Relaxed structures from a DFT study of SiHCl2 adsorbed on Co/Si-terminated CoSi(100) precovered with 20.5 Co per nm²

They can include metastable forms and reference structures, such as a clean host or a free molecule. Learned potentials proposed many of the starting structures, and made any amorphous part.

A slab (Cl2Co72HSi49, net moment 39.7 μB), relaxed in rev-vdW-DF2 with the first 48 atoms held:
124
Lattice="12.4992 0 0 -3.1248 9.3744 0 0 0 25" pbc="T T F"
Co 0 2.219 6
Co 6.25 2.219 6
Co 3.125 5.344 6
Co 9.374 5.344 6
Co 0 8.469 6
Co 6.25 8.469 6
Si 0.983 0 6.055
Si 7.232 0 6.055
Si 4.107 3.125 6.055
Si 10.357 3.125 6.055
Si 0.983 6.25 6.055
Si 7.232 6.25 6.055
Si 4.687 0.58 6.874
Si 10.937 0.58 6.874
Co 2.468 1.562 6.929
Co 8.718 1.562 6.929
Si 1.562 3.704 6.874
Si 7.812 3.704 6.874
Co -0.657 4.687 6.929
Co 5.593 4.687 6.929
Si -1.562 6.829 6.874
Si 4.687 6.829 6.874
Co 2.468 7.812 6.929
Co 8.718 7.812 6.929
Co 4.687 2.468 8.21
Co 10.937 2.468 8.21
Co 1.562 5.593 8.21
Co 7.812 5.593 8.21
Co -1.562 8.718 8.21
Co 4.687 8.718 8.21
Si 0.58 1.562 8.264
Si 6.829 1.562 8.264
Si 3.704 4.687 8.264
Si 9.954 4.687 8.264
Si 0.58 7.812 8.264
Si 6.829 7.812 8.264
Co 5.344 0 9.139
Co 11.594 0 9.139
Si 3.125 0.983 9.084
Si 9.374 0.983 9.084
Co 2.219 3.125 9.139
Co 8.469 3.125 9.139
Si 0 4.107 9.084
Si 6.25 4.107 9.084
Co -0.906 6.25 9.139
Co 5.344 6.25 9.139
Si 3.125 7.232 9.084
Si 9.374 7.232 9.084
Co 0.004 2.215 10.423
Co 6.255 2.215 10.418
Co 3.129 5.347 10.429
Co 9.376 5.338 10.421
Co 0.005 8.464 10.426
Co 6.252 8.461 10.424
Si 0.99 -0.001 10.474
Si 4.115 3.129 10.468
Si 10.365 3.123 10.472
Si 7.237 6.247 10.472
Si 0.991 6.254 10.479
Si 4.114 9.371 10.472
Si 4.677 0.57 11.299
Si 10.927 0.571 11.295
Co 2.477 1.559 11.34
Co 8.73 1.554 11.342
Si 1.553 3.701 11.295
Si 7.796 3.695 11.296
Co -0.637 4.681 11.342
Si -1.575 6.826 11.29
Si 4.676 6.821 11.314
Co 8.725 7.806 11.346
Co 5.599 4.688 11.353
Co 2.482 7.811 11.358
Co 4.714 2.466 12.587
Co 10.963 2.463 12.605
Co 1.594 5.591 12.617
Co 7.831 5.581 12.605
Co -1.538 8.716 12.609
Co 4.715 8.718 12.61
Si 0.608 1.516 12.709
Si 6.854 1.518 12.694
Si 3.741 4.645 12.717
Si 9.979 4.631 12.687
Si 0.61 7.765 12.73
Si 6.85 7.753 12.703
Co 5.29 0.024 13.523
Co 11.54 -0.001 13.5
Co 2.177 3.137 13.489
Co 8.417 3.129 13.501
Co -0.985 6.249 13.476
Si 3.162 1.046 13.557
Si 9.41 1.022 13.557
Si 0.038 4.158 13.575
Si 6.263 4.154 13.591
Co 5.278 6.269 13.564
Si 3.151 7.317 13.598
Si 9.401 7.267 13.556
Co 0.077 2.241 14.812
Co 6.333 2.218 14.794
Co 9.474 5.332 14.803
Co 3.208 5.419 14.816
Co 0.085 8.538 14.815
Co 6.319 8.468 14.801
Co 7.248 6.185 14.93
Co 4.096 3.123 14.957
Co 10.319 3.06 14.986
Co 0.857 6.234 14.962
Co -2.185 9.343 14.992
Co 4.081 9.302 14.984
Co 8.616 1.602 15.624
Co 2.359 1.672 15.613
Co 8.613 7.887 15.614
Co 10.949 0.782 15.694
Co 4.675 0.857 15.741
Co 1.589 3.932 15.686
Co 7.867 3.863 15.706
Co -0.777 4.734 15.651
Co 5.581 4.724 15.745
Co -1.57 7.06 15.66
Co 2.334 7.978 15.716
Co 4.714 7.077 15.865
Si 2.193 6.016 16.786
H 2.271 7.75 17.254
Cl 5.545 5.932 17.64
Cl 2.123 5.483 18.786

A slab (Cl2Co72HSi49, net moment 39.7 μB), relaxed in rev-vdW-DF2 with the first 48 atoms held:
124
Lattice="12.4992 0 0 -3.1248 9.3744 0 0 0 25" pbc="T T F"
Co 0 2.219 6
Co 6.25 2.219 6
Co 3.125 5.344 6
Co 9.374 5.344 6
Co 0 8.469 6
Co 6.25 8.469 6
Si 0.983 0 6.055
Si 7.232 0 6.055
Si 4.107 3.125 6.055
Si 10.357 3.125 6.055
Si 0.983 6.25 6.055
Si 7.232 6.25 6.055
Si 4.687 0.58 6.874
Si 10.937 0.58 6.874
Co 2.468 1.562 6.929
Co 8.718 1.562 6.929
Si 1.562 3.704 6.874
Si 7.812 3.704 6.874
Co -0.657 4.687 6.929
Co 5.593 4.687 6.929
Si -1.562 6.829 6.874
Si 4.687 6.829 6.874
Co 2.468 7.812 6.929
Co 8.718 7.812 6.929
Co 4.687 2.468 8.21
Co 10.937 2.468 8.21
Co 1.562 5.593 8.21
Co 7.812 5.593 8.21
Co -1.562 8.718 8.21
Co 4.687 8.718 8.21
Si 0.58 1.562 8.264
Si 6.829 1.562 8.264
Si 3.704 4.687 8.264
Si 9.954 4.687 8.264
Si 0.58 7.812 8.264
Si 6.829 7.812 8.264
Co 5.344 0 9.139
Co 11.594 0 9.139
Si 3.125 0.983 9.084
Si 9.374 0.983 9.084
Co 2.219 3.125 9.139
Co 8.469 3.125 9.139
Si 0 4.107 9.084
Si 6.25 4.107 9.084
Co -0.906 6.25 9.139
Co 5.344 6.25 9.139
Si 3.125 7.232 9.084
Si 9.374 7.232 9.084
Co 0.006 2.216 10.418
Co 6.253 2.215 10.423
Co 3.126 5.338 10.421
Co 9.379 5.347 10.429
Co 0.002 8.461 10.424
Co 6.254 8.464 10.426
Si 7.24 0 10.474
Si 4.116 3.124 10.472
Si 10.365 3.13 10.468
Si 0.987 6.247 10.472
Si 7.24 6.255 10.479
Si -2.136 9.371 10.472
Si 4.677 0.572 11.295
Si 10.926 0.57 11.299
Co 2.48 1.555 11.342
Co 8.726 1.56 11.34
Si 1.546 3.695 11.296
Si 7.802 3.701 11.295
Co 5.612 4.682 11.342
Si -1.574 6.822 11.314
Si 4.673 6.826 11.29
Co 2.475 7.806 11.346
Co -0.65 4.688 11.353
Co 8.731 7.812 11.358
Co 4.713 2.464 12.605
Co 10.963 2.467 12.587
Co 1.581 5.582 12.605
Co 7.843 5.592 12.617
Co -1.535 8.719 12.61
Co 4.711 8.717 12.609
Si 0.604 1.519 12.694
Si 6.857 1.517 12.709
Si 3.728 4.631 12.687
Si 9.99 4.646 12.716
Si 0.6 7.754 12.704
Si 6.858 7.766 12.73
Co 5.289 0 13.501
Co 11.539 0.026 13.522
Co 2.167 3.13 13.501
Co 8.426 3.138 13.488
Co 5.263 6.25 13.476
Si 3.16 1.022 13.557
Si 9.41 1.048 13.557
Si 0.012 4.155 13.591
Si 6.287 4.159 13.575
Co -0.973 6.27 13.565
Si 3.151 7.269 13.557
Si 9.4 7.319 13.599
Co 0.082 2.22 14.794
Co 6.325 2.243 14.812
Co 3.223 5.334 14.803
Co 9.456 5.42 14.816
Co 0.068 8.469 14.802
Co 6.333 8.54 14.814
Co 0.998 6.187 14.93
Co 4.068 3.062 14.986
Co 10.345 3.125 14.957
Co 7.106 6.237 14.961
Co -2.17 9.304 14.984
Co 4.064 9.345 14.992
Co 2.366 1.604 15.624
Co 8.608 1.674 15.613
Co 2.362 7.889 15.615
Co 4.698 0.784 15.694
Co 10.922 0.86 15.74
Co 1.616 3.865 15.705
Co 7.838 3.934 15.685
Co -0.67 4.728 15.746
Co 5.471 4.737 15.651
Co 4.678 7.062 15.66
Co 8.582 7.982 15.716
Co -1.539 7.08 15.865
Si 8.439 6.019 16.785
H 8.524 7.753 17.254
Cl -0.721 5.93 17.642
Cl 8.353 5.489 18.785

A slab (Cl2Co72HSi49, net moment 39.2 μB), relaxed in rev-vdW-DF2 with the first 48 atoms held:
124
Lattice="12.4992 0 0 -3.1248 9.3744 0 0 0 25" pbc="T T F"
Co 0 2.219 6
Co 6.25 2.219 6
Co 3.125 5.344 6
Co 9.374 5.344 6
Co 0 8.469 6
Co 6.25 8.469 6
Si 0.983 0 6.055
Si 7.232 0 6.055
Si 4.107 3.125 6.055
Si 10.357 3.125 6.055
Si 0.983 6.25 6.055
Si 7.232 6.25 6.055
Si 4.687 0.58 6.874
Si 10.937 0.58 6.874
Co 2.468 1.562 6.929
Co 8.718 1.562 6.929
Si 1.562 3.704 6.874
Si 7.812 3.704 6.874
Co -0.657 4.687 6.929
Co 5.593 4.687 6.929
Si -1.562 6.829 6.874
Si 4.687 6.829 6.874
Co 2.468 7.812 6.929
Co 8.718 7.812 6.929
Co 4.687 2.468 8.21
Co 10.937 2.468 8.21
Co 1.562 5.593 8.21
Co 7.812 5.593 8.21
Co -1.562 8.718 8.21
Co 4.687 8.718 8.21
Si 0.58 1.562 8.264
Si 6.829 1.562 8.264
Si 3.704 4.687 8.264
Si 9.954 4.687 8.264
Si 0.58 7.812 8.264
Si 6.829 7.812 8.264
Co 5.344 0 9.139
Co 11.594 0 9.139
Si 3.125 0.983 9.084
Si 9.374 0.983 9.084
Co 2.219 3.125 9.139
Co 8.469 3.125 9.139
Si 0 4.107 9.084
Si 6.25 4.107 9.084
Co -0.906 6.25 9.139
Co 5.344 6.25 9.139
Si 3.125 7.232 9.084
Si 9.374 7.232 9.084
Co 0.006 2.215 10.427
Co 6.25 2.216 10.427
Co 3.13 5.338 10.423
Co 9.378 5.338 10.424
Co 0.014 8.467 10.416
Co 6.249 8.467 10.421
Si 0.995 0.005 10.458
Si 7.237 0.003 10.475
Si 4.112 3.12 10.48
Si 10.364 3.126 10.477
Si 0.993 6.245 10.469
Si 7.239 6.25 10.474
Si 4.673 0.573 11.307
Si 10.918 0.579 11.296
Co 8.724 1.562 11.346
Si 1.554 3.692 11.305
Si 7.802 3.702 11.297
Co 5.605 4.681 11.346
Si -1.572 6.811 11.292
Si 4.679 6.824 11.295
Co 2.484 7.806 11.345
Co 8.723 7.811 11.343
Co 2.48 1.559 11.357
Co -0.648 4.684 11.356
Co 4.699 2.461 12.623
Co 10.962 2.474 12.615
Co 1.588 5.587 12.601
Co 7.836 5.596 12.609
Co -1.511 8.7 12.553
Co 4.706 8.719 12.61
Si 0.608 1.492 12.721
Si 6.849 1.518 12.711
Si 3.729 4.638 12.697
Si 9.981 4.649 12.727
Si 0.614 7.758 12.69
Si 6.848 7.772 12.71
Co 5.289 0.008 13.516
Co 11.481 0.024 13.495
Co 2.175 3.13 13.526
Co 8.409 3.135 13.502
Co -0.959 6.276 13.536
Co 5.293 6.255 13.498
Si 9.419 7.297 13.541
Si 3.13 1.037 13.634
Si 9.391 1.034 13.571
Si 6.278 4.149 13.562
Si 0.034 4.16 13.57
Si 3.159 7.278 13.562
Co 6.324 2.235 14.823
Co 0.086 2.253 14.797
Co 3.208 5.357 14.799
Co 9.461 5.406 14.826
Co 0.083 8.444 14.775
Co 6.34 8.5 14.835
Co -2.183 9.292 14.807
Co 4.063 3.069 15.021
Co 10.316 3.08 14.978
Co 0.962 6.184 14.98
Co 7.179 6.197 14.994
Co 4.071 9.329 14.997
Co 8.624 1.631 15.644
Co 5.487 4.744 15.634
Co -0.771 4.771 15.624
Co 2.369 7.869 15.627
Co 8.617 7.853 15.586
Co 4.699 0.773 15.708
Co 1.57 3.942 15.725
Co 7.834 3.922 15.691
Co 4.709 7.034 15.697
Co 10.966 0.809 15.79
Co 2.342 1.688 15.757
Co -1.517 7.028 15.831
Si 0.922 0.322 16.909
H 2.125 1.351 17.381
Cl 11.76 1.046 18.093
Cl -1.595 7.961 18.082

A slab (Cl2Co72HSi49, net moment 39.2 μB), relaxed in rev-vdW-DF2 with the first 48 atoms held:
124
Lattice="12.4992 0 0 -3.1248 9.3744 0 0 0 25" pbc="T T F"
Co 0 2.219 6
Co 6.25 2.219 6
Co 3.125 5.344 6
Co 9.374 5.344 6
Co 0 8.469 6
Co 6.25 8.469 6
Si 0.983 0 6.055
Si 7.232 0 6.055
Si 4.107 3.125 6.055
Si 10.357 3.125 6.055
Si 0.983 6.25 6.055
Si 7.232 6.25 6.055
Si 4.687 0.58 6.874
Si 10.937 0.58 6.874
Co 2.468 1.562 6.929
Co 8.718 1.562 6.929
Si 1.562 3.704 6.874
Si 7.812 3.704 6.874
Co -0.657 4.687 6.929
Co 5.593 4.687 6.929
Si -1.562 6.829 6.874
Si 4.687 6.829 6.874
Co 2.468 7.812 6.929
Co 8.718 7.812 6.929
Co 4.687 2.468 8.21
Co 10.937 2.468 8.21
Co 1.562 5.593 8.21
Co 7.812 5.593 8.21
Co -1.562 8.718 8.21
Co 4.687 8.718 8.21
Si 0.58 1.562 8.264
Si 6.829 1.562 8.264
Si 3.704 4.687 8.264
Si 9.954 4.687 8.264
Si 0.58 7.812 8.264
Si 6.829 7.812 8.264
Co 5.344 0 9.139
Co 11.594 0 9.139
Si 3.125 0.983 9.084
Si 9.374 0.983 9.084
Co 2.219 3.125 9.139
Co 8.469 3.125 9.139
Si 0 4.107 9.084
Si 6.25 4.107 9.084
Co -0.906 6.25 9.139
Co 5.344 6.25 9.139
Si 3.125 7.232 9.084
Si 9.374 7.232 9.084
Co 0.001 2.221 10.428
Co 6.253 2.212 10.422
Co 3.126 5.337 10.426
Co 9.379 5.338 10.425
Co 0.008 8.466 10.419
Co 6.252 8.464 10.424
Si 0.991 0.004 10.466
Si 4.113 3.123 10.47
Si 10.364 3.128 10.48
Si 0.99 6.247 10.473
Si 7.239 6.249 10.473
Si 4.116 9.372 10.474
Si 4.675 0.569 11.297
Si 10.925 0.577 11.296
Co 2.477 1.565 11.348
Co 8.738 1.555 11.346
Si 1.55 3.698 11.314
Si 7.799 3.699 11.29
Co 5.598 4.681 11.348
Si -1.574 6.823 11.292
Si 4.676 6.82 11.297
Co 2.481 7.806 11.344
Co 8.725 7.81 11.337
Co -0.642 4.685 11.353
Co 4.711 2.454 12.602
Co 10.964 2.468 12.622
Co 1.586 5.595 12.615
Co 7.834 5.59 12.607
Co -1.532 8.72 12.587
Co 4.71 8.707 12.609
Si 0.614 1.521 12.698
Si 6.857 1.504 12.691
Si 3.721 4.625 12.708
Si 9.986 4.639 12.721
Si 0.612 7.765 12.703
Si 6.856 7.765 12.708
Co 5.293 0.004 13.509
Co 11.558 0.013 13.487
Co 8.393 3.123 13.477
Co 5.286 6.247 13.505
Co -0.962 6.285 13.493
Si 9.407 7.292 13.547
Si 3.137 1.033 13.578
Si 9.419 1.032 13.587
Co 2.148 3.143 13.56
Si 6.279 4.143 13.557
Si 0.025 4.195 13.605
Si 3.151 7.26 13.566
Co 6.356 2.216 14.806
Co 0.078 2.257 14.788
Co 3.184 5.321 14.803
Co 9.452 5.404 14.801
Co 0.088 8.487 14.795
Co 6.322 8.479 14.809
Co 4.124 3.054 14.921
Co 10.229 3.124 14.974
Co 0.946 6.203 15.002
Co 7.189 6.205 14.992
Co 4.073 9.316 14.986
Co -2.153 9.35 14.964
Co 5.486 4.757 15.617
Co 2.374 7.871 15.633
Co 8.607 7.906 15.613
Co 4.745 0.752 15.709
Co 10.966 0.782 15.695
Co 2.438 1.613 15.718
Co 8.612 1.598 15.667
Co 7.815 3.925 15.672
Co -0.792 4.781 15.692
Co 4.691 7.024 15.694
Co -1.571 7.073 15.688
Co 1.528 3.935 15.903
H 0.674 5.404 16.448
Si 11.556 2.779 16.776
Cl 2.465 2.762 17.625
Cl 11.507 2.638 18.837

A slab (Cl2Co72HSi49, net moment 39.3 μB), relaxed in rev-vdW-DF2 with the first 48 atoms held:
124
Lattice="12.4992 0 0 -3.1248 9.3744 0 0 0 25" pbc="T T F"
Co 0 2.219 6
Co 6.25 2.219 6
Co 3.125 5.344 6
Co 9.374 5.344 6
Co 0 8.469 6
Co 6.25 8.469 6
Si 0.983 0 6.055
Si 7.232 0 6.055
Si 4.107 3.125 6.055
Si 10.357 3.125 6.055
Si 0.983 6.25 6.055
Si 7.232 6.25 6.055
Si 4.687 0.58 6.874
Si 10.937 0.58 6.874
Co 2.468 1.562 6.929
Co 8.718 1.562 6.929
Si 1.562 3.704 6.874
Si 7.812 3.704 6.874
Co -0.657 4.687 6.929
Co 5.593 4.687 6.929
Si -1.562 6.829 6.874
Si 4.687 6.829 6.874
Co 2.468 7.812 6.929
Co 8.718 7.812 6.929
Co 4.687 2.468 8.21
Co 10.937 2.468 8.21
Co 1.562 5.593 8.21
Co 7.812 5.593 8.21
Co -1.562 8.718 8.21
Co 4.687 8.718 8.21
Si 0.58 1.562 8.264
Si 6.829 1.562 8.264
Si 3.704 4.687 8.264
Si 9.954 4.687 8.264
Si 0.58 7.812 8.264
Si 6.829 7.812 8.264
Co 5.344 0 9.139
Co 11.594 0 9.139
Si 3.125 0.983 9.084
Si 9.374 0.983 9.084
Co 2.219 3.125 9.139
Co 8.469 3.125 9.139
Si 0 4.107 9.084
Si 6.25 4.107 9.084
Co -0.906 6.25 9.139
Co 5.344 6.25 9.139
Si 3.125 7.232 9.084
Si 9.374 7.232 9.084
Co -0.004 2.212 10.419
Co 6.256 2.217 10.43
Co 3.13 5.342 10.424
Co 9.375 5.336 10.424
Co 0.007 8.463 10.421
Co 6.251 8.466 10.426
Si 7.241 0.002 10.48
Si 4.119 3.128 10.475
Si 10.361 3.124 10.476
Si 0.99 6.249 10.47
Si 7.236 6.251 10.478
Si -2.133 9.363 10.459
Si 4.681 0.575 11.297
Si 10.914 0.569 11.3
Co 2.496 1.556 11.33
Si 1.552 3.7 11.291
Si 7.802 3.695 11.311
Co -0.644 4.68 11.344
Si -1.579 6.818 11.29
Si 4.678 6.828 11.298
Co 2.479 7.809 11.346
Co 8.731 1.564 11.36
Co 5.603 4.684 11.357
Co 8.717 7.805 11.351
Si 0.612 1.489 12.614
Co 4.701 2.464 12.619
Co 10.957 2.461 12.621
Co 1.581 5.593 12.605
Co 7.831 5.587 12.61
Co -1.541 8.709 12.591
Co 4.712 8.718 12.615
Si 6.861 1.518 12.711
Si 3.723 4.641 12.715
Si 9.976 4.629 12.704
Si 0.602 7.762 12.694
Si 6.854 7.78 12.754
Co 5.288 0.009 13.506
Co 11.554 0.014 13.5
Co 2.162 3.121 13.488
Co -0.973 6.261 13.487
Co 5.275 6.258 13.497
Si 3.14 1.028 13.58
Si 9.399 1.041 13.602
Co 8.414 3.141 13.562
Si 0.025 4.17 13.572
Si 6.283 4.164 13.578
Si 3.148 7.278 13.566
Si 9.401 7.27 13.565
Co 0.109 2.168 14.666
Co 6.288 2.23 14.777
Co 9.424 5.335 14.788
Co 3.165 5.363 14.822
Co 0.076 8.473 14.793
Co 6.307 8.531 14.876
Co 4.021 3.071 15.007
Co 10.347 3.051 15.005
Co 0.918 6.21 14.976
Co 7.169 6.204 14.977
Co -2.171 9.282 14.979
Co 4.037 9.35 15.005
Co 5.434 4.77 15.621
Co 2.352 7.883 15.633
Co 8.604 7.862 15.629
Co 4.65 0.796 15.689
Co 2.31 1.638 15.669
Co 1.492 3.907 15.686
Co -0.803 4.814 15.653
Co -1.577 7.036 15.693
Co 4.68 7.033 15.69
Co 11.017 0.809 15.752
Co 8.621 1.579 15.787
Co 7.727 3.965 15.781
H 9.492 0.131 16.316
Si -0.464 2.806 16.738
Cl 8.036 2.798 17.617
Cl -0.414 2.434 18.776
